Relaxed crystal structures

CsN5 (I4cm), relaxed in r2SCAN:
{"group": "I4cm", "cell": {"a": 6.238, "c": 11.013}, "sites": [["Cs", "4a", 0, 0, 0.25], ["N", "4b", 0, 0.5, 0.114], ["N", "8c", 0.1211, 0.6211, 0.0437], ["N", "8c", 0.075, 0.575, 0.9299]]}

CrN2 (Fd-3m), relaxed in r2SCAN:
{"group": "Fd-3m", "origin": 2, "cell": {"a": 7.894}, "sites": [["Cr", "8a", 0.125, 0.125, 0.125], ["N", "16c", 0, 0, 0]]}

BaV2N4 (I-4), relaxed in r2SCAN:
{"group": "I-4", "cell": {"a": 5.552, "c": 7.996}, "sites": [["V", "2a", 0, 0, 0], ["V", "2c", 0, 0.5, 0.25], ["Ba", "2b", 0, 0, 0.5], ["N", "8g", 0.0931, 0.2487, 0.127]]}
